Relaxed structures: amorphous Ge16S48Te36

A learned potential made each cell by melting and quenching, and DFT then relaxed it at 0 K.

A cell of the glass, with its volume free (Ge16S48Te36), relaxed in r2SCAN+rVV10:
100
Lattice="14.3659 0 0 0 14.3659 0 0 0 14.3659" pbc="T T T"
S 0.976 6.354 0.165
S 3.699 3.95 0.409
S 9.535 3.407 0.487
S 14.03 11.117 0.628
Te 7.703 9.262 0.823
Ge 11.884 5.95 0.858
S 12.759 8.013 0.945
S 13.878 0.314 1.245
S 4.038 7.552 1.554
Te 6.87 0.841 1.804
S 9.711 10.213 1.794
S 1.395 14.032 1.786
S 9.978 6.468 1.932
Te 4.559 12.413 1.913
S 12.937 4.328 1.988
S 8.326 13.271 1.98
Ge 0.606 5.302 2.081
Te 6.488 4.64 2.316
Ge 10.997 8.452 2.285
Ge 0.971 11.873 2.299
S 2.901 10.743 2.399
S 5.755 7.007 2.468
Te 2.337 3.44 2.567
S 11.552 12.324 3.026
S 10.696 1.634 3.077
Ge 10.005 13.882 3.324
S 0.6 6.821 3.729
S 11.892 8.695 4.332
S 0.261 11.317 4.317
Te 6.105 1.202 4.417
Te 8.039 8.147 4.628
Te 6.411 10.358 4.59
S 0.96 3.367 4.931
Ge 12.837 12.568 4.861
Te 13.68 0.701 5.023
S 4.844 13.563 4.969
Te 4.119 5.157 5.174
Ge 10.266 1.736 5.273
Ge 0.072 5.326 5.303
S 8.862 3.481 5.419
Te 2.515 14.204 5.373
S 9.38 14.036 5.459
Te 10.182 9.816 5.614
S 12.228 5.138 5.711
S 12.099 1.59 6.588
S 12.111 11.563 6.671
Te 4.647 3.019 6.896
S 3.67 8.642 6.928
Te 5.283 6.871 6.992
S 0.596 6.191 7.33
Te 9.549 6.894 7.306
Te 5.788 10.558 7.319
Te 8.455 4.309 7.677
Ge 12.834 5.583 7.81
Te 0.188 9.526 7.799
Te 2.937 0.706 7.948
Te 7.62 12.631 8.117
Te 0.136 12.207 8.507
Te 0.014 2.361 8.713
S 11.47 7.044 8.816
S 4.401 4.095 9.152
S 12.646 3.965 9.346
Te 2.449 8.828 9.332
Te 2.66 12.536 9.469
Te 9.814 11.561 9.637
Te 7.238 8.087 9.715
Te 11.05 13.996 9.843
S 6.804 1.384 9.957
S 3.641 2.692 10.413
S 1.483 5.628 10.42
Te 6.105 13.471 10.535
Ge 1.455 3.391 10.571
Te 5.272 9.849 10.643
Te 6.696 5.783 11.047
S 9.57 3.373 11.086
S 13.703 8.371 11.165
S 1.144 9.049 11.684
Te 12.261 10.304 11.667
Ge 7.897 2.066 11.783
S 3.018 5.845 11.761
S 0.042 13.399 12.116
Ge 10.712 0.135 12.389
Te 10.194 8.641 12.411
Te 2.176 12.213 12.625
S 0.836 3.055 12.688
S 3.064 0.171 12.837
Te 8.235 10.565 12.787
S 5.061 14.32 12.919
S 8.58 0.359 13.044
S 12.13 1.785 12.957
S 6.362 3.144 13.014
Ge 10.736 3.541 12.989
S 11.869 5.454 13.008
S 7.892 6.36 13.154
Ge 2.118 4.716 13.506
Te 5.073 11.531 13.642
Te 4.575 8.615 13.742
S 11.221 12.805 13.775
Ge 13.425 13.072 14.094
Ge 7.625 4.478 14.33

A cell of the glass, with its volume free (Ge16S48Te36), relaxed in r2SCAN+rVV10:
100
Lattice="14.4941 0 0 0 14.4941 0 0 0 14.4941" pbc="T T T"
Te 12.849 0.948 0.029
Ge 3.525 11.422 0.04
S 7.306 11.251 0.282
S 2.346 1.581 0.377
S 13.141 5.641 0.393
S 4.777 13.221 0.444
Te 3.499 3.668 0.678
Ge 8.009 6.676 0.835
Te 10.218 13.383 1.004
S 2.369 8.577 1.105
S 8.243 0.412 1.178
Ge 3.376 0.002 1.646
S 6.8 4.977 1.627
S 8.756 11.511 1.69
S 3.698 9.985 1.769
Te 12.303 2.723 2.079
S 8.506 1.778 2.59
Te 1.589 4.626 2.617
Te 11.987 8.756 2.561
S 14.136 10.022 2.661
Te 8.441 8.35 2.759
Te 1.499 13.092 2.756
Te 12.599 6.203 2.862
S 4.69 1.074 3.075
S 4.541 6.934 3.656
Ge 6.386 5.635 3.775
Te 14.383 2.382 3.853
S 13.404 11.464 3.913
S 5.486 12.404 4.328
S 8.346 0.847 4.482
S 2.949 3.864 4.482
S 8.261 6.655 4.48
Ge 4.237 14.218 4.792
Te 12.588 0.416 4.981
S 2.039 13.915 4.969
S 6.125 3.884 5.111
S 2.747 9.999 5.104
Te 9.368 12.121 5.053
Ge 3.254 5.944 5.226
Te 10.011 2.201 5.616
S 1.225 6.866 5.562
S 9.652 9.827 5.709
Ge 4.708 10.875 5.743
S 6.066 9.091 5.818
Te 13.359 10.36 6.112
S 4.765 0.911 6.58
Te 12.586 4.154 6.592
Te 8.049 4.235 6.701
Te 11.537 6.775 6.914
S 10.492 13.12 6.941
Ge 7.835 9.654 7.04
Ge 2.16 10.584 7.175
S 3.992 6.125 7.32
S 0.304 11.824 7.311
Te 13.407 0.666 7.667
Te 0.937 2.478 7.747
Ge 1.937 6.989 7.703
S 4.085 11.644 7.739
S 7.348 11.525 8.127
Te 2.862 0.273 8.159
S 13.07 7.853 8.244
S 8.296 7.985 8.488
Te 10.61 4.579 8.657
S 1.847 8.99 8.671
Ge 9.391 12.216 8.67
Te 6.245 4.541 9.301
S 10.742 10.608 9.429
Te 0.565 5.856 9.606
Te 5.084 0.51 9.781
S 8.97 13.922 10.005
Ge 9.272 9.112 10.185
Te 11.085 1.959 10.444
Te 2.34 3.895 10.432
S 1.865 11.908 10.537
S 4.283 7.563 10.778
Te 1.14 14.212 10.793
Te 8.317 4.771 11.038
S 10.557 7.48 11.058
S 7.617 10.105 11.315
Te 12.494 4.032 11.614
Te 4.594 5.211 11.714
Te 12.447 13.489 11.672
Te 8.621 2.195 12.039
Te 3.688 0.92 12.126
S 1.113 8.856 12.201
S 13.06 11.126 12.189
Ge 0.786 11.043 12.275
Te 9.697 13.274 12.306
Ge 3.314 8.539 12.502
S 4.449 10.478 12.732
Te 14.43 2.525 12.834
Te 5.762 2.63 13.208
Ge 10.729 7.437 13.314
Ge 8.026 9.55 13.431
S 6.871 7.664 13.671
S 12.959 7.307 13.79
S 10.14 9.432 14.088
S 1.395 12.032 14.218
S 9.781 5.682 14.338
S 3.39 7.271 14.375

A cell of the glass, with its volume free (Ge16S48Te36), relaxed in r2SCAN+rVV10:
100
Lattice="14.4899 0 0 0 14.4899 0 0 0 14.4899" pbc="T T T"
Ge 6.458 13.464 0.042
S 8.212 3.071 0.24
S 4.99 0.687 0.287
S 6.235 6.854 0.485
S 9.667 7.342 0.53
Te 12.8 10.278 0.995
Te 10.434 3.493 1.444
Te 10.987 14.429 1.386
S 14.332 3.398 1.76
S 3.582 3.852 1.931
Te 10.677 11.78 1.94
S 7.477 13.281 2.051
Te 12.976 6.973 2.192
Ge 4.112 0.21 2.293
S 6.055 9.892 2.289
S 1.897 0.621 2.381
Te 0.332 11.432 2.587
S 3.89 12.523 2.682
Ge 1.776 2.806 2.757
Te 1.121 7.3 2.813
Ge 6.012 11.981 3.1
Te 6.283 2.996 3.204
S 7.991 5.708 3.295
Te 12.878 4.399 3.435
S 4.547 6.827 3.398
Te 12.709 0.684 3.551
Ge 5.134 8.887 4.039
S 5.127 1.085 4.093
Te 8.878 2.68 4.237
Te 11.162 8.526 4.574
Ge 6.333 6.257 4.656
S 2.128 3.518 4.837
Te 9.975 6.029 5.043
S 3.498 9.984 5.024
Te 13.832 11.107 5.049
Te 8.894 12.655 5.191
S 6.49 12.032 5.275
Te 0.383 7.798 5.44
S 6.758 8.297 5.491
Te 12.118 13.444 5.505
S 1.966 14.451 6.123
Te 8.747 0.735 6.171
S 5.561 4.974 6.331
Ge 1.475 2.133 6.482
Te 2.844 8.134 6.596
Te 9.486 9.462 6.651
Te 13.442 2.451 6.954
S 11.771 6.131 7.065
S 5.152 0.353 7.628
S 11.181 10.787 7.827
S 8.703 4.984 7.922
S 2.751 3.187 8.018
Ge 6.661 5.794 8.09
S 12.731 9.496 8.067
S 3.071 11.656 8.075
Ge 1.621 13.431 8.124
S 1.484 6.186 8.283
S 14.099 12.623 8.54
S 6.555 8.005 8.65
Te 10.343 6.814 8.773
Ge 3.702 1.431 8.943
Te 13.656 4.295 9.162
Te 12.976 0.108 9.531
Ge 6.242 0.321 9.579
S 8.376 1.025 9.707
S 12.309 8.405 9.728
Te 1.118 9.248 9.799
S 2.125 0.178 9.888
S 9.357 13.719 9.915
S 5.687 5.064 9.973
S 2.085 6.926 10.025
S 2.908 10.961 9.969
Te 11.216 3.09 10.097
S 6.037 12.808 10.472
S 5.052 1.884 10.647
Ge 6.273 7.105 10.674
Te 0.78 3.155 11.468
Ge 8.016 12.851 11.514
S 8.277 7.272 11.657
S 8.68 10.763 11.671
S 4.71 8.099 11.904
Te 12.317 13.426 11.954
Te 14.168 5.558 12.143
Te 14.349 9.703 12.309
Te 11.721 2.216 12.633
S 4.756 4.343 12.916
S 8.315 4.244 13.088
Te 2.18 13.041 13.209
S 8.116 14.279 13.231
Te 11.693 4.856 13.545
Ge 4.635 6.512 13.479
Ge 8.035 6.402 13.719
S 5.718 11.571 13.735
S 1.653 2.575 13.786
S 10.323 8.847 13.802
Te 2.052 10.34 13.806
Te 8.02 10.284 13.954
Te 14.222 13.937 13.964
Ge 3.008 4.207 14.28
S 2.544 6.452 14.265

A cell of the glass, with its volume free (Ge16S48Te36), relaxed in r2SCAN+rVV10:
100
Lattice="14.5615 0 0 0 14.5615 0 0 0 14.5615" pbc="T T T"
S 8.028 12.782 0.329
Te 1.908 9.012 0.399
S 11.978 3.657 0.551
S 8.053 9.069 0.581
Te 7.158 4.078 0.686
Te 5.204 1.316 0.755
Te 2.912 14.253 0.898
Ge 5.877 8.789 1.101
Ge 9.996 13.577 1.089
S 1.057 2.962 1.293
S 9.543 1.03 1.913
Ge 13.738 3.98 1.883
Te 3.28 6.379 2.155
S 5.667 6.855 2.297
Ge 12.963 12.568 2.254
S 14.153 6.145 2.401
Te 10.26 6.681 2.353
S 5.592 10.507 2.525
S 10.779 12.198 2.655
Te 8.823 4.296 2.838
S 13.823 14.543 2.872
Te 4.585 2.935 2.969
S 14.12 10.922 3.19
Te 7.592 0.431 3.257
Te 12.559 9.086 3.711
S 13.136 3.329 3.931
Te 7.601 10.25 3.91
Te 2.656 12.354 3.892
S 2.935 1.582 4.012
Te 2.488 8.105 4.199
Ge 13.2 5.533 4.342
S 11.163 6.498 4.623
Te 4.299 14.306 5.003
Te 14.549 14.233 5.135
Te 6.404 8.176 5.33
S 8.687 14.401 5.347
Te 10.857 10.256 5.54
Te 6.879 5.093 5.595
S 10.147 3.231 5.817
Te 1.942 6.197 6.146
S 6.509 2.647 6.173
S 14.083 6.261 6.244
Te 2.609 10.699 6.219
S 12.855 0.954 6.336
Ge 8.529 1.786 6.432
Te 2.142 2.635 7.195
S 5.145 5.802 7.203
S 11.381 8.611 7.276
Te 5.302 12.042 7.444
S 7.338 8.721 7.537
Te 0.358 10.856 7.766
Ge 10.407 3.433 8.019
Te 12.337 13.992 8.133
Te 4.041 0.905 8.305
S 7.093 13.548 8.307
S 9.743 11.483 8.365
S 9.155 1.666 8.607
Ge 5.738 7.546 8.573
S 12.507 3.411 8.793
S 9.849 5.461 8.802
S 3.62 13.072 8.796
S 3.912 8.634 9.042
Te 0.269 13.35 9.002
Ge 10.88 9.733 9.138
Te 1.234 3.762 9.528
S 13.347 6.827 9.528
Te 2.822 6.209 9.579
Ge 8.09 12.179 9.725
Ge 11.803 5.244 9.873
S 12.663 10.426 10.277
S 9.7 8.358 10.444
S 6.657 6.906 10.55
S 6.523 10.778 10.46
Te 6.163 3.133 10.656
Te 3.268 1.802 11.006
Ge 13.422 8.452 11.082
S 1.036 8.81 11.308
S 8.937 13.316 11.439
S 8.313 3.88 11.563
Te 4.91 5.586 11.591
Te 5.373 0.154 11.978
S 11.206 4.813 11.993
S 7.214 10.204 12.33
S 4.012 12.709 12.386
S 14.188 2.412 12.498
Ge 10.378 8.686 12.56
Te 1.015 10.632 12.9
S 12.457 7.981 13.022
Ge 8.669 11.764 13.019
S 3.233 3.49 13.146
Ge 12.965 4.169 13.171
S 10.608 10.728 13.39
Te 8.625 2.484 13.497
S 0.118 5.58 13.478
Te 4.3 8.782 13.601
Ge 1.148 3.583 13.694
Te 8.745 7.107 13.897
S 11.698 14.093 14.249
S 4.115 12.429 14.4
S 13.086 12.597 14.559

A cell of the glass, with its volume free (Ge16S48Te36), relaxed in r2SCAN+rVV10:
100
Lattice="14.5822 0 0 0 14.5822 0 0 0 14.5822" pbc="T T T"
S 13.434 4.709 0.088
Te 14.423 2.504 0.271
S 10.194 2.747 0.298
S 3.059 4.899 0.634
Ge 5.109 9.227 0.718
Ge 4.771 12.864 0.812
Ge 12.463 9.228 0.931
Ge 11.405 4.493 1.029
S 10.112 6.341 1.172
S 3.034 14.197 1.206
S 2.037 8.268 1.262
S 7.145 9.336 1.383
Te 14.144 12.431 1.745
Ge 7.199 14.342 1.738
S 10.687 10.281 1.817
S 9.306 13.768 2.196
S 7.116 1.907 2.255
S 3.728 8.586 2.389
S 1.646 11.255 2.419
S 8.749 5.531 2.536
S 13.404 7.979 2.51
Te 4.687 2.453 2.558
Te 1.381 2.821 2.627
S 5.841 12.85 2.834
S 11.867 3.907 3.158
Te 12.402 0.702 3.71
Te 9.675 1.087 3.737
Te 3.304 14.246 3.786
S 1.081 0.846 4.009
Ge 10.187 5.023 4.143
S 5.031 4.157 4.206
S 2.169 11.989 4.194
S 0.16 5.555 4.526
S 8.395 8.571 4.5
Te 13.364 9.228 4.596
Te 12.168 12.736 4.799
S 11.192 6.662 5.291
Te 4.975 9.71 5.347
S 1.057 9.038 5.357
Te 9.133 10.657 5.363
S 8.969 3.779 5.546
S 6.183 1.035 5.746
Ge 13.017 5.503 5.953
Ge 1.053 6.895 6.083
Ge 5.366 3.02 6.152
Te 6.418 11.912 6.189
Te 6.804 7.974 6.4
S 3.207 6.509 6.481
Te 8.747 14.555 6.459
S 12.391 3.457 6.606
Te 14.58 13.112 6.75
S 10.948 13.343 6.81
Te 4.009 13.872 6.873
Ge 10.339 4.007 7.32
S 3.478 2.876 7.405
S 6.423 4.427 7.57
S 14.097 6.46 7.664
Te 12.21 9.55 7.746
Te 2.49 11.78 7.968
Te 9.544 9.879 8.265
S 10.2 5.981 8.387
Te 13.409 0.141 8.604
Ge 3.513 7.251 8.614
S 0.17 2.126 8.788
S 5.41 8.309 8.789
Ge 4.728 3.932 8.938
S 9.652 2.713 8.99
Te 6.428 11.328 8.97
Te 1.335 8.574 9.291
Te 7.761 13.801 9.359
Te 13.169 11.148 9.787
Te 2.117 1.409 10.021
S 3.589 5.471 10.042
Ge 9.541 4.689 10.085
Te 10.486 12.722 10.185
S 5.38 2.367 10.459
Te 3.369 12.09 10.628
S 7.508 5.328 10.78
Te 10.002 8.625 11.043
Ge 6.901 3.407 11.745
Te 2.151 9.131 11.797
S 8.521 1.842 11.891
S 10.898 4.812 11.857
Te 12.608 9.13 11.855
S 12.117 1.518 11.954
Te 1.088 12.361 12.106
Te 1.255 0.568 12.448
Te 11.331 13.877 12.566
Ge 10.415 2.788 12.657
S 1.351 6.938 12.678
Te 3.708 3.476 13.414
Te 8.29 9.173 13.573
S 4.874 7.679 13.687
S 6.11 3.608 13.811
S 12.128 7.647 14.04
Ge 2.862 6.908 14.278
S 4.181 11.05 14.28
S 6.425 13.906 14.278
Te 9.722 11.316 14.438
S 13.705 10.88 14.554

A cell of the glass, with its volume free (Ge16S48Te36), relaxed in r2SCAN+rVV10:
100
Lattice="14.5009 0 0 0 14.5009 0 0 0 14.5009" pbc="T T T"
Te 1.72 11.449 0.139
Te 1.687 4.831 0.719
S 3.241 0.806 0.89
S 4.497 9.182 1.047
S 7.883 10.567 1.049
Te 13.956 3.273 1.128
Te 13.421 8.069 1.156
Ge 6.671 8.679 1.172
Te 5.037 5.516 1.455
S 13.204 13.262 1.461
Ge 2.949 13.265 1.565
Ge 11.022 13.777 1.56
S 10.594 5.238 1.791
S 11.311 1.391 2.246
Te 1.358 7.744 2.294
S 4.926 12.465 2.348
Te 6.786 1.079 2.925
Ge 13.214 0.419 3.001
S 0.401 1.822 2.998
S 7.211 7.473 2.974
S 10.135 12.466 3.133
S 1.635 13.398 3.404
Te 8.216 3.333 3.548
Te 12.279 4.882 3.563
S 10.477 8.733 3.676
Te 4.292 1.874 3.876
S 1.858 11.408 3.874
S 4.464 9.175 4.105
Ge 4.07 11.395 4.099
S 4.386 5.72 4.288
Ge 8.317 8.92 4.269
S 7.533 10.994 4.486
S 13.259 10.643 4.569
Ge 11.736 12.303 4.662
Te 1.113 7.216 5.004
S 12.884 14.186 5.089
Te 1.862 4.598 5.192
S 10.586 5.247 5.275
Te 8.829 1.407 5.541
Ge 10.513 7.476 5.515
Te 6.083 5.12 5.724
S 14.077 3.759 5.872
S 5.073 8.811 6.049
S 4.735 12.335 6.017
S 8.449 7.914 6.27
Ge 6.248 10.709 6.316
Te 5.142 2.544 6.377
S 10.614 11.539 6.44
Ge 12.407 10.205 6.596
S 10.793 1.524 7.039
S 12.128 8.006 6.951
Te 1.311 10.908 7.187
Te 13.622 4.908 7.927
S 7.621 14.308 8.179
S 7.232 10.769 8.289
S 13.64 10.935 8.284
S 2.263 2.763 8.583
S 2.897 7.485 8.574
Te 3.236 0.585 8.66
S 10.274 2.058 8.962
Te 9.425 5.725 9.122
Te 6.056 7.613 9.224
Te 2.785 9.845 9.171
Te 6.152 12.751 9.304
Te 14.359 2.649 9.4
Te 7.421 3.754 9.601
Ge 9.247 0.146 9.682
S 10.623 12.883 9.668
S 13.979 13.843 10.045
S 8.344 7.633 10.061
S 4.934 0.87 10.306
S 11.627 8.868 10.322
Te 2.379 6.358 10.725
Te 5.659 5.425 10.86
S 2.504 12.447 10.918
Te 12.615 6.726 11.114
Ge 12.154 13.394 11.212
S 8.165 0.419 11.605
Te 1.243 14.365 11.721
Te 14.13 3.742 11.872
S 8.884 10.762 11.912
Te 0.496 7.779 12.118
S 4.491 9.673 12.054
Ge 11.04 10.106 12.07
S 11.819 0.852 12.272
S 12.507 11.711 12.632
Te 9.847 4.317 12.728
Ge 3.463 11.559 12.765
Te 4.158 0.513 12.888
Te 2.921 3.581 12.948
Ge 9.777 0.705 13.126
S 5.228 12.856 13.247
Te 3.806 7.908 13.597
S 7.395 7.711 13.787
Ge 8.698 9.523 13.758
S 10.845 8.934 13.959
S 9.207 2.549 14.246
Te 5.453 3.543 14.19
Te 11.998 5.55 14.354
S 9.494 13.452 14.49
